Relaxed surfaces of Ba6Bi6O17 (Immm)

Miller indices refer to the conventional cell with roughly a = 6.3 Å, b = 8.7 Å, c = 19.0 Å. A slab's termination, or an adsorbate's site, needn't be the most stable one. Unless it was free, the lattice is the bulk crystal's, which may come from another functional.

A (011) slab (12 Ba, 12 Bi and 34 O atoms), relaxed in r2SCAN with the first 27 atoms held:
58
Lattice="6.2416 0 0 3.1208 10.3291 0 0 0 31.5121" pbc="T T F"
Bi 3.121 2.644 12.473
O 6.242 6.517 13.115
O 1.54 1.272 13.237
O 4.702 1.272 13.237
Ba 3.121 6.309 13.21
Bi 3.121 10.156 13.807
O 3.121 3.552 14.466
Ba 6.242 3.552 14.466
O 4.681 8.717 14.466
O 7.802 8.717 14.466
Bi 6.242 7.278 15.125
Ba 3.121 0.795 15.722
O 4.702 5.832 15.695
O 7.781 5.832 15.695
O 6.242 0.587 15.817
Bi 3.121 4.46 16.459
O 1.54 2.983 16.993
O 4.702 2.983 16.993
Ba 3.121 8.394 16.966
O 6.242 8.071 17.114
Bi 6.242 1.605 17.71
O 1.56 0.164 18.363
O 4.681 0.164 18.363
Ba 6.242 5.328 18.363
Bi 6.242 9.051 19.017
O 4.702 7.673 19.734
O 7.781 7.673 19.734
Bi 3.065 0.498 8.658
O 5.999 4.381 9.478
O 2.842 2.306 9.559
Ba 3.177 4.787 9.58
O 7.774 10.253 9.843
Bi 3.127 8.462 9.934
O 4.731 10.065 9.928
Ba 6.312 1.979 10.649
O 7.798 6.82 10.581
O 4.605 6.892 10.696
Bi 6.214 5.542 11.161
O 1.494 4.196 11.926
O 2.986 8.924 11.919
O 4.695 4.239 12.021
Ba 6.298 9.045 11.994
O 6.378 2.219 19.789
Ba 3.025 2.251 19.787
Bi 3.156 6.136 20.087
O 4.63 4.418 20.505
O 7.607 4.751 20.532
Ba 3.168 9.909 20.933
O 5.863 10.146 21.143
Bi 6.266 3.415 21.554
O 4.634 2.011 22.146
O 3.1 6.602 22.062
Ba 6.582 7.121 22.092
O 1.676 2.397 22.249
Bi 3.422 0.491 23.02
O 7.871 9.283 22.955
Ba 3.301 4.324 23.123
O 5.967 4.707 23.13

A (010) slab (18 Ba, 18 Bi and 51 O atoms), relaxed in r2SCAN with the first 39 atoms held:
87
Lattice="6.2416 0 0 0 18.7984 0 0 0 28.8044" pbc="T T F"
Bi 3.121 0 12.212
O 1.581 7.834 12.183
O 4.661 7.834 12.183
O 1.581 10.965 12.183
O 4.661 10.965 12.183
Bi 0 3.117 12.258
O 1.56 4.7 12.261
O 4.681 4.7 12.261
Bi 3.121 6.282 12.264
Bi 0 9.399 12.31
Bi 3.121 12.516 12.264
O 1.56 14.099 12.261
O 4.681 14.099 12.261
Bi 0 15.682 12.258
Ba 0 0 14.402
O 3.121 0 14.402
Ba 3.121 3.03 14.402
O 0 3.258 14.402
Ba 0 6.03 14.402
O 3.121 6.385 14.402
Ba 3.121 9.399 14.402
O 3.121 12.413 14.402
Ba 0 12.769 14.402
O 0 15.54 14.402
Ba 3.121 15.768 14.402
Bi 0 3.117 16.547
O 1.56 4.7 16.544
O 4.681 4.7 16.544
Bi 3.121 6.282 16.541
Bi 0 9.399 16.495
Bi 3.121 12.516 16.541
O 1.56 14.099 16.544
O 4.681 14.099 16.544
Bi 0 15.682 16.547
Bi 3.121 0 16.593
O 1.581 7.834 16.621
O 4.661 7.834 16.621
O 1.581 10.965 16.621
O 4.661 10.965 16.621
Bi 3.121 0 7.992
Bi 6.152 3.075 8.063
Bi 0.09 15.724 8.063
O 4.928 4.65 8.347
O 1.314 14.148 8.347
O 4.798 1.595 8.49
O 1.443 17.204 8.49
O 2.09 1.154 9.311
O 4.151 17.645 9.311
O 0.351 3.36 10.146
Ba 3.199 3.396 10.051
Ba 3.043 15.403 10.051
O 5.891 15.439 10.146
Ba 0 0 10.217
Ba 6.007 6.276 10.156
O 3.171 6.355 10.208
O 3.071 12.444 10.208
Ba 0.235 12.522 10.156
O 0 9.399 10.258
Ba 3.121 9.399 10.396
O 4.632 1.712 12.206
O 1.609 17.086 12.206
O 1.425 1.533 12.549
O 4.817 17.265 12.549
O 4.817 1.533 16.255
O 1.425 17.265 16.255
O 1.609 1.712 16.599
O 4.632 17.086 16.599
Ba 3.121 9.399 18.408
O 0 9.399 18.546
Ba 0 0 18.587
Ba 0.235 6.276 18.649
O 3.071 6.355 18.596
O 3.171 12.444 18.596
Ba 6.007 12.522 18.649
O 5.891 3.36 18.658
O 0.351 15.439 18.658
Ba 3.043 3.396 18.754
Ba 3.199 15.403 18.754
O 4.151 1.154 19.494
O 2.09 17.645 19.494
O 1.443 1.595 20.314
O 4.798 17.204 20.314
O 1.314 4.65 20.457
O 4.928 14.148 20.457
Bi 0.09 3.075 20.741
Bi 6.152 15.724 20.741
Bi 3.121 0 20.812
